Relaxed crystal structures

Dy2Tm3Ge4 (P21/c), relaxed in r2SCAN:
{"group": "P2_1/c", "cell": {"a": 7.877, "b": 7.657, "c": 7.52, "beta": 113.06}, "sites": [["Dy", "4e", 0.2984, 0.1782, 0.4434], ["Tm", "2a", 0, 0, 0], ["Tm", "4e", 0.264, 0.6603, 0.2764], ["Ge", "4e", 0.0071, 0.133, 0.6319], ["Ge", "4e", 0.4106, 0.5345, 0.6809]]}

Cs3AuGe4 (Pmmn), relaxed in r2SCAN:
{"group": "Pmmn", "origin": 2, "cell": {"a": 7.273, "b": 13.145, "c": 6.162}, "sites": [["Cs", "2a", 0.25, 0.25, 0.0701], ["Cs", "4e", 0.25, 0.0163, 0.6559], ["Au", "2b", 0.25, 0.75, 0.8006], ["Ge", "4e", 0.25, 0.6459, 0.1636], ["Ge", "4f", 0.5637, 0.25, 0.566]]}
